Relaxed structures from a DFT study of the hcp Ru(0001) / 3 atomic planes of Ta-terminated rock-salt TaN(111) / CsCl-type RuAl(110) junction

They can include metastable forms and reference structures, such as a clean host or a free molecule. Learned potentials proposed many of the starting structures, and made any amorphous part.

The stack (Al55N16Ru158Ta32), relaxed in r2SCAN under constraints:
261
Lattice="12.5244 0 0 -5.9106 10.8352 0 0 0 38" pbc="T T F"
Ru 5.687 0.513 6.5
Ru 3.02 1.029 6.5
Ru 0.353 1.545 6.5
Ru 10.21 2.061 6.5
Ru 7.543 2.577 6.5
Ru 4.876 3.093 6.5
Ru 2.209 3.609 6.5
Ru -0.458 4.125 6.5
Ru 9.4 4.641 6.5
Ru 6.733 5.157 6.5
Ru 4.066 5.672 6.5
Ru 1.398 6.188 6.5
Ru -1.269 6.704 6.5
Ru -3.936 7.22 6.5
Ru 5.922 7.736 6.5
Ru 3.255 8.252 6.5
Ru 0.588 8.768 6.5
Ru -2.08 9.284 6.5
Ru -4.747 9.8 6.5
Ru 5.111 10.316 6.5
Ru 2.444 10.832 6.5
Ru 12.52 0.003 8.619
Ru 9.853 0.519 8.619
Ru 7.186 1.035 8.619
Ru 4.518 1.551 8.619
Ru 1.851 2.067 8.619
Ru -0.816 2.583 8.619
Ru 9.042 3.099 8.619
Ru 6.375 3.615 8.619
Ru 3.708 4.131 8.619
Ru 1.041 4.647 8.619
Ru -1.627 5.163 8.619
Ru 8.231 5.679 8.619
Ru 5.564 6.195 8.619
Ru 2.897 6.711 8.619
Ru 0.23 7.227 8.619
Ru -2.437 7.742 8.619
Ru 7.42 8.258 8.619
Ru 4.753 8.774 8.619
Ru 2.086 9.29 8.619
Ru -0.581 9.806 8.619
Ru -3.248 10.322 8.619
Ru 0.362 1.527 10.706
Ru 10.212 2.049 10.679
Ru 7.528 2.581 10.709
Ru -0.441 4.137 10.679
Ru 9.384 4.643 10.68
Ru 6.73 5.153 10.748
Ru 1.405 6.194 10.748
Ru -1.247 6.724 10.705
Ru -3.924 7.226 10.742
Ru 3.253 8.253 10.747
Ru 0.592 8.77 10.741
Ru -2.071 9.286 10.749
Ru -4.744 9.797 10.744
Ru 5.115 10.311 10.744
Ru 8.346 0.005 10.75
Ru 5.681 0.518 10.75
Ru 3.02 1.021 10.75
Ru 4.877 3.094 10.754
Ru 2.209 3.601 10.752
Ru 4.071 5.667 10.755
Ru 5.932 7.738 10.75
Ru -0.841 2.645 12.708
Ru 9.097 3.083 12.739
Ru -1.656 5.12 12.718
Ru 9.848 0.577 12.806
Ru 7.156 1.076 12.838
Ru 1.812 2.036 12.842
Ru 0.991 4.616 12.828
Ru 8.283 5.656 12.822
Ru -2.399 7.724 12.837
Ru 2.078 9.297 12.846
Ru 12.504 0.011 12.882
Ru 4.508 1.545 12.881
Ru 6.397 3.613 12.908
Ru 3.711 4.113 12.854
Ru 5.58 6.205 12.862
Ru 2.925 6.705 12.863
Ru 0.243 7.233 12.901
Ru 7.439 8.258 12.862
Ru 4.741 8.762 12.852
Ru -0.571 9.809 12.878
Ru -3.243 10.302 12.872
Ru 8.342 0.125 14.933
Ru 2.085 3.536 14.95
Ru -2.018 3.705 14.866
Ru 2.964 0.951 15.03
Ru -0.224 1.703 14.952
Ru 7.98 2.924 15.033
Ru 6.785 5.237 14.98
Ru 4.136 5.677 15.048
Ru 1.502 6.106 14.956
Ru -1.133 6.235 14.971
Ru -3.828 7.13 14.958
Ru 5.91 7.765 15.03
Ru 3.254 8.206 15.03
Ru 0.696 8.839 15.048
Ru -1.991 9.23 15.048
Ru -4.772 9.719 15.029
Ru 4.969 10.304 14.951
Ru 5.628 0.525 15.074
Ru 4.792 3.112 15.059
Ta 10.43 1.794 16.775
Ta -0.316 4.466 16.791
Ta 9.026 4.561 16.873
Ta 1.198 1.834 16.978
Ta 7.328 1.653 17.09
Ta -1.923 7.279 17.079
Ta 2.854 9.844 17.148
Ta 6.075 9.951 17.135
Ta 4.269 1.738 17.2
Ta 5.933 4.401 17.193
Ta 2.866 4.504 17.175
Ta 1.212 7.212 17.175
Ta 7.479 7.24 17.171
Ta -3.337 9.945 17.16
Ta 4.418 7.163 17.251
Ta -0.317 9.881 17.269
N -1.9 3.601 18.049
N -0.509 0.979 18.23
N 1.153 3.634 18.232
N 9.005 0.891 18.285
N 7.55 3.603 18.331
N -0.315 6.264 18.294
N 9.082 6.263 18.29
N 4.481 9.007 18.328
N 2.545 0.865 18.394
N 5.998 6.241 18.429
N 2.799 6.353 18.421
N 7.564 8.981 18.427
N 4.317 3.47 18.507
N 1.271 9.036 18.464
N 5.633 0.742 18.587
N -1.784 9.003 18.586
Ta -1.816 5.36 19.438
Ta -0.459 2.726 19.473
Ta 2.594 2.673 19.544
Ta 9.111 2.716 19.453
Ta 7.407 0.033 19.644
Ta 5.994 2.631 19.61
Ta 4.331 5.261 19.605
Ta 1.287 5.356 19.642
Ta 7.567 5.397 19.639
Ta -3.398 7.989 19.565
Ta 2.879 8.205 19.629
Ta -4.97 10.791 19.586
Ta 4.59 10.778 19.554
Ta -0.161 8.014 19.71
Ta 5.977 8.073 19.718
Ta -1.968 10.823 19.786
Ru 11.362 1.565 21.641
Ru 2.918 4.631 21.725
Ru -2.698 6.591 21.659
Ru 1.818 0.704 21.798
Ru 8.384 2.639 21.787
Ru 5.739 3.776 21.793
Ru -0.029 5.559 21.768
Ru 7.145 7.547 21.828
Ru 4.233 8.493 21.77
Ru 1.384 9.422 21.776
Al -2.001 3.991 21.906
Al 9.269 0.139 22.023
Al 3.849 2.149 21.994
Al 0.921 3.104 21.965
Al 2.071 6.999 22.035
Al 6.262 10.003 21.991
Ru -1.276 10.391 21.996
Al 6.485 1.152 22.091
Al 5.051 6.151 22.12
Al -3.435 9.116 22.089
Al 7.828 5.106 22.249
Al -0.661 7.971 22.292
Al 0.266 1.153 24.02
Al 9.979 2.099 24.015
Ru 2.318 2.633 24.043
Ru -0.522 3.587 23.988
Al 1.521 5.05 24.039
Ru 4.839 10.495 24.04
Al 3.087 0.178 24.107
Ru 7.936 0.642 24.07
Ru 5.121 1.657 24.078
Al 7.138 3.132 24.12
Al 4.336 4.122 24.066
Ru 9.239 4.545 24.084
Al -1.3 6.048 24.108
Ru 3.559 6.567 24.059
Al 8.453 7.047 24.117
Al 5.624 8.057 24.079
Al 2.8 9.017 24.055
Ru -4.869 9.54 24.065
Ru 6.387 5.611 24.156
Ru 0.781 7.49 24.155
Ru -2.079 8.531 24.152
Al 0.037 9.971 24.187
Al 9.35 0.156 26.205
Ru 1.666 0.663 26.203
Al 6.532 1.142 26.221
Ru 11.386 1.628 26.182
Al 3.712 2.13 26.212
Ru 8.581 2.609 26.199
Al 0.891 3.108 26.18
Ru 5.749 3.614 26.215
Al -1.893 4.076 26.213
Ru 2.935 4.582 26.202
Al 7.812 5.069 26.235
Ru 0.134 5.554 26.208
Al 4.959 6.08 26.234
Ru -2.683 6.543 26.219
Al 2.19 7.036 26.243
Ru 7.02 7.552 26.217
Al -0.645 8.03 26.25
Ru 4.21 8.538 26.203
Al -3.479 9.033 26.239
Ru 1.414 9.5 26.227
Al 6.247 10.014 26.205
Ru -1.424 10.503 26.22
Al 3.084 0.154 28.326
Ru 7.939 0.647 28.326
Al 0.269 1.139 28.326
Ru 5.124 1.632 28.326
Al 9.979 2.124 28.326
Ru 2.31 2.617 28.326
Al 7.165 3.109 28.326
Ru -0.505 3.602 28.326
Al 4.35 4.094 28.326
Ru 9.205 4.587 28.326
Al 1.536 5.079 28.326
Ru 6.391 5.572 28.326
Al -1.279 6.064 28.326
Ru 3.576 6.557 28.326
Al 8.431 7.049 28.326
Ru 0.762 7.542 28.326
Al 5.617 8.034 28.326
Ru -2.053 8.527 28.326
Al 2.802 9.019 28.326
Ru -4.867 9.512 28.326
Al -0.012 10.004 28.326
Ru 4.843 10.497 28.326
Al 9.346 0.154 30.448
Ru 1.677 0.647 30.448
Al 6.532 1.139 30.448
Ru 11.386 1.632 30.448
Al 3.717 2.124 30.448
Ru 8.572 2.617 30.448
Al 0.903 3.109 30.448
Ru 5.757 3.602 30.448
Al -1.912 4.094 30.448
Ru 2.943 4.587 30.448
Al 7.798 5.079 30.448
Ru 0.128 5.572 30.448
Al 4.983 6.064 30.448
Ru -2.686 6.557 30.448
Al 2.169 7.049 30.448
Ru 7.024 7.542 30.448
Al -0.646 8.034 30.448
Ru 4.209 8.527 30.448
Al -3.46 9.019 30.448
Ru 1.395 9.512 30.448
Al 6.25 10.004 30.448
Ru -1.42 10.497 30.448

The stack (Al54N16Ru159Ta32), relaxed in r2SCAN under constraints:
261
Lattice="12.5244 0 0 -5.9106 10.8352 0 0 0 38" pbc="T T F"
Ru 5.687 0.513 6.5
Ru 3.02 1.029 6.5
Ru 0.353 1.545 6.5
Ru 10.21 2.061 6.5
Ru 7.543 2.577 6.5
Ru 4.876 3.093 6.5
Ru 2.209 3.609 6.5
Ru -0.458 4.125 6.5
Ru 9.4 4.641 6.5
Ru 6.733 5.157 6.5
Ru 4.066 5.672 6.5
Ru 1.398 6.188 6.5
Ru -1.269 6.704 6.5
Ru -3.936 7.22 6.5
Ru 5.922 7.736 6.5
Ru 3.255 8.252 6.5
Ru 0.588 8.768 6.5
Ru -2.08 9.284 6.5
Ru -4.747 9.8 6.5
Ru 5.111 10.316 6.5
Ru 2.444 10.832 6.5
Ru 12.52 0.003 8.619
Ru 9.853 0.519 8.619
Ru 7.186 1.035 8.619
Ru 4.518 1.551 8.619
Ru 1.851 2.067 8.619
Ru -0.816 2.583 8.619
Ru 9.042 3.099 8.619
Ru 6.375 3.615 8.619
Ru 3.708 4.131 8.619
Ru 1.041 4.647 8.619
Ru -1.627 5.163 8.619
Ru 8.231 5.679 8.619
Ru 5.564 6.195 8.619
Ru 2.897 6.711 8.619
Ru 0.23 7.227 8.619
Ru -2.437 7.742 8.619
Ru 7.42 8.258 8.619
Ru 4.753 8.774 8.619
Ru 2.086 9.29 8.619
Ru -0.581 9.806 8.619
Ru -3.248 10.322 8.619
Ru 5.656 0.51 10.716
Ru 3.002 1.034 10.743
Ru 0.35 1.534 10.749
Ru 10.228 2.033 10.711
Ru 7.545 2.575 10.68
Ru 4.857 3.101 10.717
Ru 2.203 3.614 10.749
Ru -0.44 4.12 10.749
Ru 9.43 4.654 10.714
Ru 6.76 5.188 10.712
Ru 4.075 5.687 10.75
Ru -1.252 6.712 10.749
Ru -3.914 7.234 10.737
Ru 5.937 7.737 10.745
Ru -2.08 9.294 10.745
Ru -4.743 9.797 10.748
Ru 5.117 10.295 10.735
Ru 2.439 10.807 10.716
Ru 1.405 6.192 10.774
Ru 3.255 8.237 10.751
Ru 0.578 8.763 10.751
Ru 7.145 1.028 12.735
Ru 9.07 3.071 12.728
Ru 6.399 3.657 12.723
Ru 9.831 0.453 12.801
Ru 4.478 1.587 12.815
Ru 8.296 5.701 12.809
Ru 1.82 2.075 12.876
Ru -0.836 2.542 12.854
Ru 3.728 4.168 12.852
Ru 1.067 4.655 12.894
Ru -1.591 5.146 12.855
Ru 5.605 6.204 12.852
Ru 2.896 6.716 12.896
Ru 0.231 7.223 12.902
Ru -2.412 7.761 12.883
Ru 7.455 8.255 12.874
Ru 4.762 8.736 12.879
Ru 2.056 9.282 12.861
Ru -0.597 9.841 12.853
Ru -3.26 10.338 12.875
Ru 6.593 10.801 12.866
Ru 7.562 2.575 14.687
Ru 8.186 0.02 14.941
Ru 5.67 0.666 14.934
Ru 10.08 1.939 14.902
Ru 5.015 3.243 14.917
Ru 9.506 4.465 14.925
Ru 6.884 5.103 14.902
Ru 2.958 1.094 15.016
Ru 0.22 1.483 15.025
Ru 2.326 3.693 15.045
Ru -0.385 4.087 15.038
Ru -1.236 6.606 15.035
Ru -3.823 7.21 15.046
Ru 6.01 7.661 15.047
Ru 3.161 8.272 15.041
Ru 0.554 8.786 15.047
Ru -2.035 9.375 15.034
Ru 5.04 10.214 15.011
Ru 4.102 5.71 15.053
Ru -4.741 9.786 15.068
Ru 1.39 6.181 15.167
Ta 4.372 2.313 17.094
Ta 1.284 2.525 17.124
Ta 7.478 2.469 17.119
Ta 9.041 5.356 17.134
Ta 10.764 2.668 17.16
Ta 5.903 5.318 17.163
Ta -1.756 7.931 17.194
Ta 7.676 8.028 17.247
Ta 4.612 8.051 17.17
Ta -0.025 10.493 17.209
Ta -3.19 10.597 17.202
Ta 3.252 10.734 17.189
Ta 6.299 10.713 17.198
Ta -0.206 5.281 17.332
Ta 2.863 5.284 17.332
Ta 1.452 7.918 17.342
N 9.08 1.742 18.346
N 4.395 4.208 18.309
N 7.475 4.266 18.305
N 2.782 1.568 18.411
N 6.017 1.601 18.439
N -0.269 1.697 18.414
N 1.665 9.798 18.435
N 1.315 4.316 18.53
N -1.859 4.457 18.486
N -3.3 7.038 18.523
N -0.231 7.04 18.525
N 3.03 7.093 18.48
N 6.118 7.05 18.476
N -1.632 9.69 18.512
N 4.732 9.838 18.515
N -4.777 9.881 18.526
Ta 4.436 0.649 19.634
Ta 10.65 0.901 19.579
Ta 2.929 3.338 19.63
Ta 5.918 3.444 19.644
Ta 9.083 3.497 19.619
Ta 4.509 6.121 19.647
Ta 6.193 8.793 19.642
Ta -3.29 8.866 19.603
Ta 7.605 0.732 19.691
Ta 7.637 6.058 19.667
Ta 3.186 8.848 19.75
Ta 0.028 8.857 19.716
Ta 1.243 0.836 19.77
Ta -0.235 3.462 19.785
Ta 1.371 6.174 19.821
Ta -1.759 6.154 19.899
Ru 3.909 4.42 21.719
Ru 7.97 7.464 21.726
Ru 2.702 0.494 21.786
Ru -0.276 1.388 21.791
Ru 9.639 2.354 21.757
Ru 6.982 3.432 21.831
Ru -0.86 4.712 21.824
Ru 5.055 8.312 21.827
Ru -0.459 10.379 21.78
Ru 2.026 9.144 21.891
Al 4.759 2.049 22.02
Al 1.671 3.007 22.047
Al 9.018 5.052 21.995
Al 5.985 5.865 22.032
Al 3.058 6.781 22.071
Al 0.065 7.356 22.074
Al -2.394 8.793 22.139
Al -5.293 9.861 22.066
Al 4.197 10.655 22.062
Al 7.517 0.944 22.283
Ru 3.249 2.458 24.011
Ru 7.42 5.388 24.02
Al 1.214 0.961 24.055
Ru 6.066 1.5 24.12
Al 10.935 1.891 24.094
Al 8.17 2.903 24.139
Ru 0.384 3.432 24.097
Al 5.327 3.936 24.054
Ru -2.324 4.353 24.08
Al 2.487 4.869 24.102
Ru 4.527 6.349 24.072
Al -3.121 6.886 24.101
Ru 1.695 7.34 24.111
Al 6.58 7.836 24.057
Ru -1.049 8.332 24.122
Al 3.739 8.79 24.111
Ru -3.892 9.336 24.078
Ru 5.776 10.278 24.051
Al -1.862 10.823 24.083
Ru 8.899 0.408 24.165
Al -0.328 5.85 24.229
Al 0.902 9.855 24.176
Ru 2.627 0.465 26.208
Ru -0.172 1.444 26.212
Al 4.645 1.956 26.219
Ru 9.537 2.411 26.227
Al 1.872 2.915 26.2
Ru 6.709 3.424 26.213
Ru 3.909 4.402 26.218
Al 8.743 4.889 26.229
Ru 1.1 5.36 26.235
Al 5.961 5.87 26.197
Ru -1.752 6.367 26.226
Al 3.132 6.849 26.23
Ru 7.979 7.361 26.21
Ru 5.177 8.319 26.216
Al -2.508 8.837 26.232
Ru 2.351 9.312 26.236
Al -5.325 9.821 26.208
Ru -0.479 10.33 26.238
Al 4.419 10.777 26.248
Al 7.478 0.956 26.254
Al -0.966 3.904 26.26
Al 0.313 7.831 26.267
Ru 8.895 0.456 28.336
Al 1.226 0.949 28.336
Ru 6.081 1.441 28.336
Al 10.936 1.934 28.336
Ru 3.266 2.426 28.336
Al 8.121 2.919 28.336
Ru 0.452 3.411 28.336
Al 5.307 3.904 28.336
Ru -2.363 4.396 28.336
Al 2.492 4.889 28.336
Ru 7.347 5.381 28.336
Al -0.322 5.874 28.336
Ru 4.533 6.366 28.336
Al -3.137 6.859 28.336
Ru 1.718 7.351 28.336
Al 6.573 7.844 28.336
Ru -1.096 8.336 28.336
Al 3.759 8.829 28.336
Ru -3.911 9.321 28.336
Al 0.944 9.814 28.336
Ru 5.799 10.306 28.336
Al -1.87 10.799 28.336
Ru 2.633 0.456 30.458
Al 7.488 0.949 30.458
Ru -0.182 1.441 30.458
Al 4.673 1.934 30.458
Ru 9.528 2.426 30.458
Al 1.859 2.919 30.458
Ru 6.714 3.411 30.458
Al -0.956 3.904 30.458
Ru 3.899 4.396 30.458
Al 8.754 4.889 30.458
Ru 1.085 5.381 30.458
Al 5.94 5.874 30.458
Ru -1.73 6.366 30.458
Al 3.125 6.859 30.458
Ru 7.98 7.351 30.458
Al 0.311 7.844 30.458
Ru 5.166 8.336 30.458
Al -2.504 8.829 30.458
Ru 2.351 9.321 30.458
Al -5.318 9.814 30.458
Ru -0.463 10.306 30.458
Al 4.392 10.799 30.458

The stack (Al54N16Ru159Ta32), relaxed in r2SCAN under constraints:
261
Lattice="12.5244 0 0 -5.9106 10.8352 0 0 0 38" pbc="T T F"
Ru 5.687 0.513 6.5
Ru 3.02 1.029 6.5
Ru 0.353 1.545 6.5
Ru 10.21 2.061 6.5
Ru 7.543 2.577 6.5
Ru 4.876 3.093 6.5
Ru 2.209 3.609 6.5
Ru -0.458 4.125 6.5
Ru 9.4 4.641 6.5
Ru 6.733 5.157 6.5
Ru 4.066 5.672 6.5
Ru 1.398 6.188 6.5
Ru -1.269 6.704 6.5
Ru -3.936 7.22 6.5
Ru 5.922 7.736 6.5
Ru 3.255 8.252 6.5
Ru 0.588 8.768 6.5
Ru -2.08 9.284 6.5
Ru -4.747 9.8 6.5
Ru 5.111 10.316 6.5
Ru 2.444 10.832 6.5
Ru 12.52 0.003 8.619
Ru 9.853 0.519 8.619
Ru 7.186 1.035 8.619
Ru 4.518 1.551 8.619
Ru 1.851 2.067 8.619
Ru -0.816 2.583 8.619
Ru 9.042 3.099 8.619
Ru 6.375 3.615 8.619
Ru 3.708 4.131 8.619
Ru 1.041 4.647 8.619
Ru -1.627 5.163 8.619
Ru 8.231 5.679 8.619
Ru 5.564 6.195 8.619
Ru 2.897 6.711 8.619
Ru 0.23 7.227 8.619
Ru -2.437 7.742 8.619
Ru 7.42 8.258 8.619
Ru 4.753 8.774 8.619
Ru 2.086 9.29 8.619
Ru -0.581 9.806 8.619
Ru -3.248 10.322 8.619
Ru 5.691 0.514 10.683
Ru 3.004 1.036 10.717
Ru 0.347 1.548 10.747
Ru 7.572 2.592 10.716
Ru 4.906 3.123 10.716
Ru 2.221 3.623 10.748
Ru 9.411 4.649 10.748
Ru 6.753 5.171 10.742
Ru 4.082 5.674 10.745
Ru 1.402 6.175 10.746
Ru -1.278 6.701 10.749
Ru -3.94 7.23 10.749
Ru 3.263 8.231 10.735
Ru 0.586 8.746 10.713
Ru -2.113 9.283 10.716
Ru -4.765 9.802 10.744
Ru 5.109 10.302 10.748
Ru 2.46 10.806 10.71
Ru 10.225 2.056 10.751
Ru -0.454 4.127 10.767
Ru 5.927 7.733 10.753
Ru 7.219 1.01 12.732
Ru 4.546 1.593 12.73
Ru -0.621 9.8 12.729
Ru 9.834 0.476 12.844
Ru 1.873 2.1 12.846
Ru 6.44 3.637 12.819
Ru 3.753 4.14 12.849
Ru 0.205 7.222 12.848
Ru -2.464 7.778 12.845
Ru 2.071 9.225 12.801
Ru -3.292 10.359 12.823
Ru 12.489 0.004 12.879
Ru -0.795 2.587 12.883
Ru 9.072 3.087 12.864
Ru 1.044 4.652 12.884
Ru -1.632 5.165 12.892
Ru 8.251 5.699 12.891
Ru 5.599 6.19 12.887
Ru 2.912 6.679 12.879
Ru 7.41 8.273 12.896
Ru 4.738 8.731 12.868
Ru 5.706 0.503 14.689
Ru 3.159 1.179 14.923
Ru 7.625 2.417 14.938
Ru 5.032 3.032 14.921
Ru 0.427 8.79 14.928
Ru -2.096 9.436 14.928
Ru 2.325 10.72 14.898
Ru 0.459 1.629 15.025
Ru 10.264 2.008 15.032
Ru 2.249 3.647 15.027
Ru 9.439 4.576 15.04
Ru 4.153 5.589 15.044
Ru 1.312 6.208 15.016
Ru -1.303 6.744 14.999
Ru 3.198 8.155 15.043
Ru -4.815 9.859 15.036
Ru 4.981 10.249 15.017
Ru -0.463 4.124 15.095
Ru 6.841 5.145 15.068
Ru -3.898 7.304 15.067
Ru 5.93 7.716 15.105
Ta 2.491 0.259 17.097
Ta 11.947 0.438 17.098
Ta 5.584 0.481 17.128
Ta 8.885 0.633 17.166
Ta 4.049 3.271 17.174
Ta 7.183 3.302 17.172
Ta 2.771 6.022 17.174
Ta -1.925 8.451 17.21
Ta 4.454 8.635 17.231
Ta 1.4 8.709 17.167
Ta 1.018 3.235 17.267
Ta 10.425 3.252 17.268
Ta -0.403 5.914 17.256
Ta 8.853 5.864 17.275
Ta 5.816 5.964 17.29
Ta 7.451 8.509 17.263
N 2.501 2.157 18.301
N 1.269 10.53 18.339
N 5.577 2.221 18.369
N -0.553 2.295 18.428
N 8.8 2.41 18.431
N 1.185 5.075 18.365
N -0.189 7.787 18.375
N -5.013 10.351 18.448
N -1.775 10.42 18.444
N 4.444 10.472 18.399
N -2.116 4.996 18.509
N 4.248 5.005 18.507
N 2.841 7.81 18.533
N -3.602 7.6 18.56
N 7.376 5.083 18.653
N 6.031 7.677 18.692
Ta 0.993 1.336 19.63
Ta 10.453 1.431 19.645
Ta 7.231 1.466 19.626
Ta 2.594 4.079 19.611
Ta -1.873 6.835 19.598
Ta 4.295 6.767 19.646
Ta -3.368 9.441 19.589
Ta 2.842 9.709 19.619
Ta 3.972 1.415 19.692
Ta 5.785 4.04 19.666
Ta -0.488 4.181 19.68
Ta 1.264 6.786 19.705
Ta -0.205 9.518 19.666
Ta 5.968 9.562 19.74
Ta 8.883 4.055 19.89
Ta 7.54 6.819 20.235
Ru -2.61 8.172 21.743
Ru 7.422 0.135 21.785
Ru 1.866 2.314 21.755
Ru -1.119 3.139 21.814
Ru 6.034 5.34 21.786
Ru 3.066 6.174 21.794
Ru 0.036 7.088 21.836
Ru 7.256 9.16 21.787
Ru 4.28 10.048 21.775
Ru 4.876 1.231 21.895
Al -0.317 0.722 22.022
Al 6.841 2.87 22.047
Al 3.982 3.728 22
Al 1.017 4.693 22.026
Al -2.051 5.53 22.01
Al -3.261 10.754 22.031
Al 9.347 1.73 22.104
Al 5.188 7.713 22.116
Al 2.156 8.519 22.052
Al -0.558 9.57 22.265
Ru 1.156 0.304 24.041
Al 0.371 2.742 24.045
Ru 5.277 3.218 24.047
Ru 2.449 4.209 24.049
Ru -0.458 5.175 24.01
Ru -3.339 6.257 24.01
Ru 10.845 1.229 24.084
Al 3.218 1.771 24.057
Ru 8.034 2.184 24.124
Al 10.042 3.712 24.079
Al 7.279 4.667 24.116
Al 4.503 5.692 24.067
Al 1.622 6.616 24.075
Ru 6.61 7.148 24.059
Al -1.235 7.637 24.12
Ru 3.679 8.118 24.055
Al -3.973 8.715 24.07
Ru 0.875 9.054 24.145
Al 5.743 9.611 24.07
Ru -1.956 10.15 24.118
Al 2.911 10.557 24.071
Al 6.047 0.701 24.166
Ru 7.424 0.228 26.225
Al -0.251 0.753 26.203
Ru 4.593 1.249 26.208
Al 9.464 1.723 26.23
Ru 1.783 2.243 26.191
Al 6.626 2.723 26.233
Ru -1.035 3.213 26.192
Al 3.834 3.705 26.195
Ru 8.678 4.187 26.192
Al 0.998 4.687 26.175
Ru 5.86 5.193 26.206
Al -1.833 5.675 26.167
Ru 3.055 6.156 26.199
Ru 0.227 7.127 26.208
Al 5.103 7.638 26.178
Ru -2.592 8.138 26.206
Al 2.294 8.603 26.232
Ru 7.127 9.128 26.2
Al -0.549 9.606 26.236
Ru 4.324 10.094 26.202
Al -3.371 10.616 26.221
Al 7.903 6.656 26.253
Ru 1.15 0.255 28.316
Al 6.005 0.747 28.316
Ru 10.86 1.24 28.316
Al 3.19 1.732 28.316
Ru 8.045 2.225 28.316
Al 0.376 2.717 28.316
Ru 5.231 3.21 28.316
Al 10.086 3.702 28.316
Ru 2.416 4.195 28.316
Al 7.271 4.687 28.316
Ru -0.398 5.18 28.316
Al 4.457 5.672 28.316
Ru -3.213 6.165 28.316
Al 1.642 6.657 28.316
Ru 6.497 7.15 28.316
Al -1.172 7.642 28.316
Ru 3.683 8.135 28.316
Al -3.987 8.627 28.316
Ru 0.868 9.12 28.316
Al 5.723 9.612 28.316
Ru -1.946 10.105 28.316
Al 2.909 10.597 28.316
Ru 7.412 0.255 30.438
Al -0.257 0.747 30.438
Ru 4.597 1.24 30.438
Al 9.452 1.732 30.438
Ru 1.783 2.225 30.438
Al 6.638 2.717 30.438
Ru -1.032 3.21 30.438
Al 3.823 3.702 30.438
Ru 8.678 4.195 30.438
Al 1.009 4.687 30.438
Ru 5.864 5.18 30.438
Al -1.806 5.672 30.438
Ru 3.049 6.165 30.438
Al 7.904 6.657 30.438
Ru 0.235 7.15 30.438
Al 5.09 7.642 30.438
Ru -2.58 8.135 30.438
Al 2.275 8.627 30.438
Ru 7.13 9.12 30.438
Al -0.539 9.612 30.438
Ru 4.316 10.105 30.438
Al -3.354 10.597 30.438

One of the parted halves (Ru105), relaxed in r2SCAN with the first 42 atoms held:
105
Lattice="12.5244 0 0 -5.9106 10.8352 0 0 0 38" pbc="T T F"
Ru 5.687 0.513 6.5
Ru 3.02 1.029 6.5
Ru 0.353 1.545 6.5
Ru 10.21 2.061 6.5
Ru 7.543 2.577 6.5
Ru 4.876 3.093 6.5
Ru 2.209 3.609 6.5
Ru -0.458 4.125 6.5
Ru 9.4 4.641 6.5
Ru 6.733 5.157 6.5
Ru 4.066 5.672 6.5
Ru 1.398 6.188 6.5
Ru -1.269 6.704 6.5
Ru -3.936 7.22 6.5
Ru 5.922 7.736 6.5
Ru 3.255 8.252 6.5
Ru 0.588 8.768 6.5
Ru -2.08 9.284 6.5
Ru -4.747 9.8 6.5
Ru 5.111 10.316 6.5
Ru 2.444 10.832 6.5
Ru 12.52 0.003 8.619
Ru 9.853 0.519 8.619
Ru 7.186 1.035 8.619
Ru 4.518 1.551 8.619
Ru 1.851 2.067 8.619
Ru -0.816 2.583 8.619
Ru 9.042 3.099 8.619
Ru 6.375 3.615 8.619
Ru 3.708 4.131 8.619
Ru 1.041 4.647 8.619
Ru -1.627 5.163 8.619
Ru 8.231 5.679 8.619
Ru 5.564 6.195 8.619
Ru 2.897 6.711 8.619
Ru 0.23 7.227 8.619
Ru -2.437 7.742 8.619
Ru 7.42 8.258 8.619
Ru 4.753 8.774 8.619
Ru 2.086 9.29 8.619
Ru -0.581 9.806 8.619
Ru -3.248 10.322 8.619
Ru 5.691 0.513 10.738
Ru 3.024 1.029 10.738
Ru 0.357 1.545 10.738
Ru 10.214 2.061 10.738
Ru 7.548 2.577 10.737
Ru 4.88 3.093 10.738
Ru 2.213 3.609 10.738
Ru -0.454 4.125 10.738
Ru 9.404 4.641 10.738
Ru 6.736 5.157 10.738
Ru 4.07 5.673 10.738
Ru 1.402 6.189 10.737
Ru -1.265 6.705 10.738
Ru -3.932 7.221 10.738
Ru 5.925 7.737 10.737
Ru 3.259 8.253 10.738
Ru 0.592 8.769 10.738
Ru -2.075 9.285 10.738
Ru -4.742 9.801 10.738
Ru 5.115 10.317 10.738
Ru 2.447 10.832 10.738
Ru 12.521 0.002 12.872
Ru 9.855 0.519 12.873
Ru 7.187 1.034 12.872
Ru 4.521 1.55 12.872
Ru 1.853 2.066 12.873
Ru -0.814 2.582 12.873
Ru 9.043 3.098 12.873
Ru 6.377 3.614 12.873
Ru 3.709 4.13 12.873
Ru 1.042 4.646 12.873
Ru -1.624 5.162 12.873
Ru 8.233 5.678 12.872
Ru 5.566 6.194 12.873
Ru 2.898 6.71 12.872
Ru 0.232 7.226 12.873
Ru -2.436 7.742 12.872
Ru 7.422 8.257 12.872
Ru 4.755 8.774 12.873
Ru 2.088 9.289 12.873
Ru -0.58 9.806 12.873
Ru -3.246 10.322 12.873
Ru 5.694 0.509 14.91
Ru 3.029 1.026 14.909
Ru 0.36 1.54 14.909
Ru 10.219 2.059 14.909
Ru 7.551 2.573 14.909
Ru 4.884 3.09 14.909
Ru 2.217 3.606 14.909
Ru -0.45 4.122 14.909
Ru 9.407 4.637 14.909
Ru 6.739 5.153 14.909
Ru 4.074 5.669 14.909
Ru 1.406 6.185 14.91
Ru -1.26 6.701 14.909
Ru -3.928 7.217 14.909
Ru 5.931 7.733 14.909
Ru 3.262 8.249 14.909
Ru 0.596 8.766 14.909
Ru -2.073 9.281 14.909
Ru -4.739 9.797 14.909
Ru 5.118 10.313 14.909
Ru 2.451 10.829 14.909
